Relaxed structures: R3m BaTiO3(11-20) on I-42m Ag2ZnSnS4(001)

4 cells of BaTiO3(11-20) on 3 of Ag2ZnSnS4(001), with [1-10-1] along [110]; the film is strained by +2.1% and −3.7% in the plane and +1.8% along its normal. The learned potential PET-MAD placed the film on the substrate, for up to three pairs of terminations. DFT then relaxed up to 6 Å on each side of the interface, with the rest of the substrate held and the rest of the film rigid, and the same atoms of each slab alone.

The interface (24 Ag, 28 Ba, 84 O, 48 S, 12 Sn, 28 Ti and 12 Zn atoms), relaxed in r2SCAN+rVV10:
236
Lattice="5.4507 5.4507 0 -10.9014 5.4507 0 0 0 57.6" pbc="T T F"
Ag -8.185 5.455 6.955
Ag -2.735 5.455 6.955
Ag 2.716 5.455 6.955
S 1.13 1.625 7.367
S -6.593 3.839 7.362
S -1.142 3.839 7.362
S -4.321 7.076 7.367
S 1.13 7.076 7.367
S -6.593 9.29 7.362
Sn -0.003 0.004 8.812
Zn -2.727 2.728 8.753
Zn 2.724 2.728 8.753
Sn -5.453 5.455 8.812
Sn -0.003 5.455 8.812
Zn -2.727 8.178 8.753
S -1.425 1.396 10.202
S -4.029 4.066 10.201
S 1.421 4.066 10.201
S -6.876 6.847 10.202
S -1.426 6.847 10.202
S -4.029 9.516 10.201
Ag -5.451 2.725 11.843
Ag 0 2.725 11.843
Ag -8.176 5.451 11.843
Ag -2.725 5.451 11.843
Ag 2.725 5.451 11.843
Ag -5.451 8.176 11.843
S 1.328 1.328 13.482
S -6.779 4.122 13.482
S -1.328 4.122 13.482
S 4.122 4.122 13.482
S -4.122 6.779 13.482
S 1.328 6.779 13.482
Zn 0 0 14.881
Sn -2.725 2.725 14.881
Sn 2.725 2.725 14.881
Zn -5.451 5.451 14.881
Zn 0 5.451 14.881
Sn -2.725 8.176 14.881
S -1.328 1.328 16.28
S -4.122 4.122 16.28
S 1.328 4.122 16.28
S -6.779 6.779 16.28
S -1.328 6.779 16.28
S -4.122 9.573 16.28
Ag -5.451 2.725 17.919
Ag 0 2.725 17.919
Ag -8.176 5.451 17.919
Ag -2.725 5.451 17.919
Ag 2.725 5.451 17.919
Ag -5.451 8.176 17.919
S 1.397 1.397 19.558
S -6.848 4.054 19.558
S -1.397 4.054 19.558
S 4.054 4.054 19.558
S -4.054 6.848 19.558
S 1.397 6.848 19.558
Sn 0 0 20.957
Zn -2.725 2.725 20.957
Zn 2.725 2.725 20.957
Sn -5.451 5.451 20.957
Sn 0 5.451 20.957
Zn -2.725 8.176 20.957
S -1.397 1.397 22.356
S -4.054 4.054 22.356
S 1.397 4.054 22.356
S -6.848 6.848 22.356
S -1.397 6.848 22.356
S -4.054 9.504 22.356
Ag -5.451 2.725 23.995
Ag 0 2.725 23.995
Ag -8.176 5.451 23.995
Ag -2.725 5.451 23.995
Ag 2.725 5.451 23.995
Ag -5.451 8.176 23.995
S 1.291 1.346 25.626
S -6.764 4.082 25.585
S -4.162 6.762 25.58
S -1.296 4.109 25.671
S 4.127 4.13 25.677
S 1.309 6.763 25.685
Sn 2.705 2.705 27.044
Zn -5.49 5.447 26.998
Sn -2.766 8.173 26.967
Zn 0.02 0.021 27.093
Sn -2.709 2.705 27.059
Zn 0.015 5.424 27.135
S -3.954 4.337 28.416
S -7.005 6.537 28.401
S -1.666 6.556 28.446
S -3.814 9.798 28.405
S -1.419 1.241 28.533
S 1.554 4.252 28.56
Ag -5.426 8.19 28.941
Ag 0.115 7.975 28.988
Ag -0.577 3.413 29.412
O -1.767 4.422 31.012
O -8.751 5.922 31.09
O 0.84 7.253 31.08
O -6.013 8.67 31.116
Ba 2.493 2.865 31.926
Ba -0.224 0.147 32.008
Ba -4.243 4.208 32.053
Ba -1.569 6.891 32.057
O -6.17 6.099 32.178
O -3.455 8.807 32.194
O -2.109 2.011 32.281
O 0.636 4.75 32.272
Ti -7.856 5.045 32.283
Ti 1.705 6.387 32.348
Ti -5.117 7.758 32.342
Ti -0.984 3.626 32.393
O 0.267 2.387 33.596
O -6.529 3.726 33.596
O 2.992 5.092 33.605
O -3.839 6.475 33.624
O -1.85 4.494 33.699
O -8.632 5.824 33.724
O 0.9 7.191 33.74
O -5.906 8.547 33.746
Ti 1.106 1.536 35.041
Ti -5.719 2.911 35.04
Ti 3.818 4.263 35.037
Ba -2.233 2.138 35.147
O 2.612 2.754 35.082
O -4.196 4.12 35.076
Ba 0.5 4.87 35.145
O 5.337 5.488 35.065
Ti -3.002 5.643 35.063
Ba -6.328 6.229 35.122
O -1.48 6.842 35.074
Ba -3.59 8.966 35.124
O 0.223 2.423 36.438
O -6.593 3.79 36.444
O 2.947 5.152 36.444
O -3.869 6.515 36.457
O -1.814 4.46 36.584
O -8.632 5.825 36.587
O 0.911 7.185 36.591
O -5.9 8.549 36.589
Ba -0.202 0.108 37.961
O -2.127 2.07 37.962
Ba 2.524 2.833 37.961
Ti -0.968 3.565 37.961
Ba -4.29 4.196 37.961
O 0.598 4.796 37.962
Ti -7.781 4.928 37.961
O -6.215 6.158 37.962
Ti 1.758 6.29 37.961
Ba -1.565 6.921 37.961
Ti -5.056 7.653 37.961
O -3.49 8.884 37.962
O 0.238 2.422 39.447
O -6.575 3.785 39.447
O -1.805 4.467 39.354
O 2.963 5.147 39.447
O -8.618 5.83 39.354
O -3.85 6.51 39.447
O 0.92 7.192 39.354
O -5.893 8.555 39.354
Ti 1.077 1.521 40.838
Ba -2.246 2.152 40.838
O 2.642 2.752 40.838
Ti -5.737 2.884 40.838
O -4.171 4.114 40.838
Ti 3.802 4.246 40.838
Ba 0.48 4.877 40.838
O 5.367 5.477 40.838
Ti -3.012 5.609 40.838
Ba -6.334 6.24 40.838
O -1.446 6.84 40.838
Ba -3.609 8.965 40.838
O 0.239 2.423 42.231
O -6.575 3.786 42.231
O 2.964 5.148 42.231
O -3.849 6.511 42.231
O -1.806 4.466 42.324
O -8.619 5.829 42.324
O 0.919 7.191 42.324
O -5.894 8.554 42.324
Ba -0.202 0.108 43.715
O -2.127 2.07 43.715
Ba 2.524 2.833 43.715
Ti -0.968 3.565 43.714
Ba -4.29 4.196 43.715
O 0.598 4.796 43.715
Ti -7.781 4.928 43.714
O -6.215 6.158 43.715
Ti 1.758 6.29 43.714
Ba -1.565 6.921 43.715
Ti -5.056 7.653 43.714
O -3.49 8.884 43.715
O -1.805 4.467 45.108
O -8.618 5.83 45.108
O 0.92 7.192 45.108
O -5.893 8.555 45.108
O 0.238 2.422 45.2
O -6.575 3.785 45.2
O 2.963 5.147 45.2
O -3.85 6.51 45.2
Ti 1.092 1.548 46.616
Ba -2.232 2.153 46.555
O 2.622 2.761 46.6
Ti -5.721 2.911 46.616
O -4.191 4.124 46.6
Ti 3.817 4.274 46.616
Ba 0.493 4.878 46.555
O 5.348 5.487 46.6
Ti -2.996 5.636 46.616
Ba -6.32 6.241 46.555
O -1.466 6.849 46.6
Ba -3.595 8.966 46.555
O 0.264 2.391 48.035
O -6.55 3.753 48.035
O -1.833 4.484 47.986
O 2.989 5.116 48.035
O -8.646 5.847 47.986
O -3.824 6.479 48.035
O 0.893 7.21 47.986
O -5.921 8.572 47.986
Ti -1.044 3.696 49.414
Ti -7.857 5.059 49.414
Ti 1.681 6.422 49.414
Ti -5.132 7.785 49.414
O -2.077 2.006 49.519
O 0.649 4.731 49.519
O -6.165 6.094 49.519
O -3.439 8.819 49.519
Ba -0.204 0.134 49.558
Ba 2.522 2.859 49.558
Ba -4.292 4.222 49.558
Ba -1.566 6.947 49.558
O -1.905 4.56 50.642
O -8.718 5.923 50.642
O 0.82 7.286 50.642
O -5.993 8.648 50.642

The strained slab of R3m BaTiO3(11-20) alone (28 Ba, 84 O and 28 Ti atoms), relaxed in r2SCAN+rVV10:
140
Lattice="5.4507 5.4507 0 -10.9014 5.4507 0 0 0 33.6" pbc="T T F"
O -1.928 4.571 7.007
O -8.742 5.934 7.008
O 0.797 7.297 7.008
O -6.016 8.659 7.007
Ba -0.202 0.12 8.107
O -2.087 2.004 8.119
Ba 2.523 2.846 8.105
Ba -4.29 4.208 8.107
O 0.638 4.73 8.117
O -6.175 6.092 8.118
Ba -1.565 6.933 8.107
O -3.449 8.817 8.118
Ti -1.052 3.694 8.215
Ti -7.865 5.057 8.215
Ti 1.674 6.42 8.215
Ti -5.14 7.782 8.215
O 0.258 2.385 9.604
O -6.555 3.748 9.604
O 2.983 5.11 9.604
O -3.83 6.473 9.604
O -1.832 4.475 9.655
O -8.645 5.837 9.655
O 0.893 7.2 9.655
O -5.92 8.562 9.655
Ti 1.092 1.548 11.026
O 2.619 2.751 11.035
Ti -5.722 2.91 11.026
O -4.195 4.114 11.034
Ti 3.817 4.273 11.026
O 5.343 5.477 11.034
Ti -2.997 5.636 11.026
O -1.47 6.84 11.034
Ba -2.234 2.148 11.073
Ba 0.491 4.873 11.074
Ba -6.322 6.236 11.074
Ba -3.597 8.961 11.073
O 0.222 2.425 12.419
O -6.591 3.788 12.419
O 2.948 5.15 12.419
O -3.865 6.513 12.419
O -1.813 4.46 12.545
O -8.627 5.822 12.545
O 0.912 7.185 12.545
O -5.901 8.547 12.545
Ba -0.201 0.108 13.924
O -2.127 2.07 13.924
Ba 2.524 2.833 13.924
Ti -0.967 3.565 13.923
Ba -4.289 4.196 13.924
O 0.599 4.795 13.924
Ti -7.78 4.928 13.923
O -6.215 6.158 13.924
Ti 1.758 6.29 13.923
Ba -1.564 6.921 13.924
Ti -5.055 7.653 13.923
O -3.489 8.883 13.924
O -1.805 4.467 15.317
O -8.618 5.83 15.317
O 0.921 7.192 15.317
O -5.893 8.555 15.317
O 0.238 2.422 15.409
O -6.575 3.785 15.409
O 2.964 5.147 15.409
O -3.85 6.51 15.409
Ti 1.077 1.521 16.8
Ba -2.245 2.152 16.8
O 2.643 2.752 16.8
Ti -5.736 2.884 16.8
O -4.171 4.114 16.8
Ti 3.802 4.246 16.8
Ba 0.48 4.877 16.8
O 5.368 5.477 16.8
Ti -3.011 5.609 16.8
Ba -6.333 6.24 16.8
O -1.445 6.84 16.8
Ba -3.608 8.965 16.8
O 0.239 2.423 18.193
O -6.574 3.785 18.193
O 2.965 5.148 18.193
O -3.849 6.511 18.193
O -1.806 4.466 18.286
O -8.619 5.829 18.286
O 0.92 7.191 18.286
O -5.894 8.554 18.286
Ba -0.201 0.108 19.677
O -2.127 2.07 19.677
Ba 2.524 2.833 19.677
Ti -0.967 3.565 19.677
Ba -4.289 4.196 19.677
O 0.599 4.795 19.677
Ti -7.78 4.928 19.677
O -6.215 6.158 19.677
Ti 1.758 6.29 19.677
Ba -1.564 6.921 19.677
Ti -5.055 7.653 19.677
O -3.489 8.883 19.677
O -1.805 4.467 21.07
O -8.618 5.83 21.07
O 0.921 7.192 21.07
O -5.893 8.555 21.07
O 0.238 2.422 21.162
O -6.575 3.785 21.162
O 2.964 5.147 21.162
O -3.85 6.51 21.162
Ba -2.232 2.153 22.517
Ba 0.494 4.878 22.517
Ba -6.32 6.241 22.517
Ba -3.594 8.966 22.517
Ti 1.092 1.548 22.578
O 2.623 2.761 22.562
Ti -5.721 2.911 22.578
O -4.191 4.124 22.562
Ti 3.818 4.273 22.578
O 5.348 5.486 22.562
Ti -2.996 5.636 22.578
O -1.465 6.849 22.562
O -1.832 4.484 23.948
O -8.646 5.847 23.948
O 0.893 7.21 23.948
O -5.92 8.572 23.948
O 0.264 2.391 23.998
O -6.549 3.753 23.998
O 2.989 5.116 23.998
O -3.824 6.479 23.998
Ti -1.044 3.696 25.376
Ti -7.857 5.059 25.376
Ti 1.682 6.422 25.376
Ti -5.132 7.784 25.376
Ba -0.203 0.134 25.52
O -2.076 2.006 25.482
Ba 2.522 2.859 25.52
Ba -4.291 4.221 25.52
O 0.649 4.731 25.482
O -6.164 6.094 25.482
Ba -1.566 6.947 25.52
O -3.439 8.819 25.482
O -1.905 4.56 26.604
O -8.718 5.923 26.604
O 0.821 7.286 26.604
O -5.993 8.648 26.604
